Relaxed crystal structures

KBaTiNbO6 (R3m), relaxed in r2SCAN:
{"group": "R3m", "cell": {"a": 5.68, "c": 13.965}, "sites": [["Ti", "3a", 0, 0, 0.014], ["Nb", "3a", 0, 0, 0.5108], ["K", "3a", 0, 0, 0.2562], ["Ba", "3a", 0, 0, 0.7561], ["O", "9b", 0.1641, 0.3282, 0.0816], ["O", "9b", -0.1683, -0.3366, -0.0847]]}

RbBaTiNbO6 (R3m), relaxed in r2SCAN:
{"group": "R3m", "cell": {"a": 5.729, "c": 14.111}, "sites": [["Ti", "3a", 0, 0, 0.015], ["Nb", "3a", 0, 0, 0.5108], ["Rb", "3a", 0, 0, 0.2545], ["Ba", "3a", 0, 0, 0.7558], ["O", "9b", 0.1628, 0.3256, 0.0803], ["O", "9b", -0.1695, -0.339, -0.0868]]}

CsBaHfNbO6 (F-43m), relaxed in r2SCAN:
{"group": "F-43m", "cell": {"a": 8.299}, "sites": [["Cs", "4a", 0, 0, 0], ["Ba", "4b", 0.5, 0.5, 0.5], ["Hf", "4c", 0.25, 0.25, 0.25], ["Nb", "4d", 0.75, 0.75, 0.75], ["O", "24g", 0.5061, 0.25, 0.25]]}

TlBaTiNbO6 (R3m), relaxed in r2SCAN:
{"group": "R3m", "cell": {"a": 5.74, "c": 14.148}, "sites": [["Ti", "3a", 0, 0, 0.015], ["Nb", "3a", 0, 0, 0.5106], ["Tl", "3a", 0, 0, 0.2567], ["Ba", "3a", 0, 0, 0.7558], ["O", "9b", 0.1634, 0.3268, 0.0787], ["O", "9b", -0.1697, -0.3394, -0.0877]]}

RbBaTiNbO6 (Imm2), relaxed in r2SCAN:
{"group": "Imm2", "cell": {"a": 5.634, "b": 5.63, "c": 8.447}, "sites": [["Ti", "2a", 0, 0, 0.034], ["Nb", "2a", 0, 0, 0.5274], ["Rb", "2b", 0, 0.5, 0.2678], ["Ba", "2b", 0, 0.5, 0.7721], ["O", "2a", 0, 0, 0.2458], ["O", "2a", 0, 0, 0.7451], ["O", "8e", 0.2488, 0.2496, 0.0064]]}

Rb3KBa4Ti4Nb4O24 (R3m), relaxed in r2SCAN:
{"group": "R3m", "cell": {"a": 11.432, "c": 14.073}, "sites": [["Ti", "3a", 0, 0, 0.0148], ["Ti", "9b", 0.4996, 0.5004, 0.0138], ["Nb", "3a", 0, 0, 0.5095], ["Nb", "9b", 0.5006, 0.4994, 0.5103], ["K", "3a", 0, 0, 0.2551], ["Rb", "9b", 0.5, 0.5, 0.254], ["Ba", "3a", 0, 0, 0.7553], ["Ba", "9b", 0.5001, 0.4999, 0.7551], ["O", "9b", -0.0812, -0.1624, 0.0809], ["O", "9b", 0.4177, 0.8354, 0.0786], ["O", "18c", -0.0807, 0.3372, 0.0801], ["O", "9b", 0.0851, 0.1702, -0.0867], ["O", "9b", 0.5846, 0.1692, -0.0875], ["O", "18c", 0.0861, 0.6688, -0.0869]]}

KBaTiNbO6 (Pm), relaxed in r2SCAN:
{"group": "Pm", "cell": {"a": 5.655, "b": 5.648, "c": 8.163, "beta": 89.74}, "sites": [["Ti", "1a", 0.031, 0, 0.0155], ["Ti", "1b", 0.5298, 0.5, 0.5153], ["Nb", "1b", 0.526, 0.5, 0.0109], ["Nb", "1a", 0.025, 0, 0.511], ["K", "1a", 0.5193, 0, 0.2557], ["K", "1a", 0.5183, 0, 0.7552], ["Ba", "1b", 0.0176, 0.5, 0.2548], ["Ba", "1b", 0.0185, 0.5, 0.7548], ["O", "1a", 0.0109, 0, 0.2397], ["O", "1a", 0.0099, 0, 0.7405], ["O", "1b", 0.5097, 0.5, 0.2406], ["O", "1b", 0.5106, 0.5, 0.7397], ["O", "2c", 0.2511, 0.2515, -0.0044], ["O", "2c", 0.7602, 0.2543, -0.0051], ["O", "2c", 0.2532, 0.2529, 0.4953], ["O", "2c", 0.7596, 0.2563, 0.4954]]}

RbKBa2Ti2Nb2O12 (Pm), relaxed in r2SCAN:
{"group": "Pm", "cell": {"a": 5.722, "b": 5.704, "c": 8.077, "beta": 89.75}, "sites": [["Ti", "1a", 0.029, 0, 0.0145], ["Ti", "1b", 0.5288, 0.5, 0.5117], ["Nb", "1b", 0.5211, 0.5, 0.011], ["Nb", "1a", 0.0219, 0, 0.5079], ["K", "1a", 0.5118, 0, 0.2545], ["Rb", "1b", 0.0095, 0.5, 0.7534], ["Ba", "1b", 0.0114, 0.5, 0.2547], ["Ba", "1a", 0.5122, 0, 0.7545], ["O", "1a", -0.0033, 0, 0.2434], ["O", "1a", -0.0022, 0, 0.743], ["O", "1b", 0.4969, 0.5, 0.245], ["O", "1b", 0.4995, 0.5, 0.7427], ["O", "2c", 0.2445, 0.2442, 0.0002], ["O", "2c", 0.7427, 0.2524, -0.0003], ["O", "2c", 0.2452, 0.2456, 0.495], ["O", "2c", 0.7424, 0.2538, 0.4955]]}

Rb3KBa4Ti4Nb4O24 (R3m), relaxed in PBEsol:
{"group": "R3m", "cell": {"a": 11.352, "c": 13.949}, "sites": [["Ti", "3a", 0, 0, 0.0135], ["Ti", "9b", 0.4996, 0.5004, 0.0126], ["Nb", "3a", 0, 0, 0.509], ["Nb", "9b", 0.5005, 0.4995, 0.5097], ["K", "3a", 0, 0, 0.2552], ["Rb", "9b", 0.5, 0.5, 0.2542], ["Ba", "3a", 0, 0, 0.7557], ["Ba", "9b", 0.5001, 0.4999, 0.7555], ["O", "9b", -0.0816, -0.1632, 0.0818], ["O", "9b", 0.4173, 0.8346, 0.0798], ["O", "18c", -0.0813, 0.3362, 0.0811], ["O", "9b", 0.0844, 0.1688, -0.0854], ["O", "9b", 0.584, 0.168, -0.0861], ["O", "18c", 0.0854, 0.6677, -0.0855]]}

KBaTiNbO6 (Pmn21), relaxed in r2SCAN:
{"group": "Pmn2_1", "cell": {"a": 5.681, "b": 8.035, "c": 5.699}, "sites": [["Ti", "2a", 0, -0.2555, 0.034], ["Nb", "2a", 0, 0.2319, 0.0262], ["K", "2a", 0, 0.0002, 0.518], ["Ba", "2a", 0, 0.4996, 0.5168], ["O", "2a", 0, -0.0012, 0.0037], ["O", "2a", 0, 0.5067, 0.0036], ["O", "4b", 0.2466, -0.2538, 0.251], ["O", "4b", 0.2534, -0.253, 0.7499]]}

Rb3KBa4Ti4Nb4O24 (Cm), relaxed in r2SCAN:
{"group": "Cm", "cell": {"a": 11.505, "b": 11.456, "c": 8.067, "beta": 90}, "sites": [["Ti", "2a", 0.019, 0, -0.0086], ["Ti", "2a", 0.518, 0, -0.009], ["Ti", "4b", 0.2683, 0.2494, 0.508], ["Nb", "2a", 0.0146, 0, 0.4834], ["Nb", "2a", 0.5128, 0, 0.4835], ["Nb", "4b", 0.2636, 0.2489, 0.0158], ["K", "2a", 0.2594, 0, 0.2498], ["Rb", "2a", 0.7578, 0, 0.2498], ["Rb", "4b", 0.0077, 0.2501, 0.2493], ["Ba", "2a", 0.2584, 0, 0.7489], ["Ba", "2a", 0.7584, 0, 0.749], ["Ba", "4b", 0.0084, 0.25, 0.7502], ["O", "2a", 0.0038, 0, 0.2508], ["O", "2a", 0.5, 0, 0.2511], ["O", "4b", 0.2521, 0.2479, 0.2483], ["O", "2a", 0.0006, 0, 0.757], ["O", "2a", 0.4995, 0, 0.757], ["O", "4b", 0.2501, 0.2494, 0.7421], ["O", "4b", 0.1251, 0.1219, -0.0077], ["O", "4b", 0.6241, 0.1226, -0.0082], ["O", "4b", 0.3727, 0.1266, -0.0064], ["O", "4b", 0.8732, 0.1286, -0.0076], ["O", "4b", 0.3736, 0.1266, 0.5064], ["O", "4b", 0.8747, 0.1281, 0.5074], ["O", "4b", 0.1242, 0.1218, 0.506], ["O", "4b", 0.6227, 0.1221, 0.5067]]}

Rb3KBa4Ti4Nb4O24 (P3m1), relaxed in r2SCAN:
{"group": "P3m1", "cell": {"a": 5.774, "c": 18.845}, "sites": [["K", "1a", 0, 0, 0.002], ["Rb", "1b", "1/3", "2/3", 0.1338], ["Ba", "1c", "2/3", "1/3", 0.2492], ["Ba", "1b", "1/3", "2/3", 0.3629], ["Rb", "1a", 0, 0, 0.5009], ["Rb", "1c", "2/3", "1/3", 0.6343], ["Ba", "1b", "1/3", "2/3", 0.75], ["Ba", "1c", "2/3", "1/3", 0.8638], ["Nb", "1c", "2/3", "1/3", 0.0662], ["Nb", "1c", "2/3", "1/3", 0.4436], ["Nb", "1b", "1/3", "2/3", 0.567], ["Nb", "1b", "1/3", "2/3", 0.9444], ["Ti", "1a", 0, 0, 0.1839], ["Ti", "1a", 0, 0, 0.3247], ["Ti", "1a", 0, 0, 0.6855], ["Ti", "1a", 0, 0, 0.8263], ["O", "3d", 0.5003, -0.5003, -0.0071], ["O", "3d", -0.1713, 0.1713, 0.1181], ["O", "3d", 0.1462, -0.1462, 0.2467], ["O", "3d", -0.1687, 0.1687, 0.3708], ["O", "3d", 0.5, -0.5, 0.4928], ["O", "3d", 0.1724, -0.1724, 0.6197], ["O", "3d", -0.1463, 0.1463, 0.748], ["O", "3d", 0.1682, -0.1682, 0.8723]]}
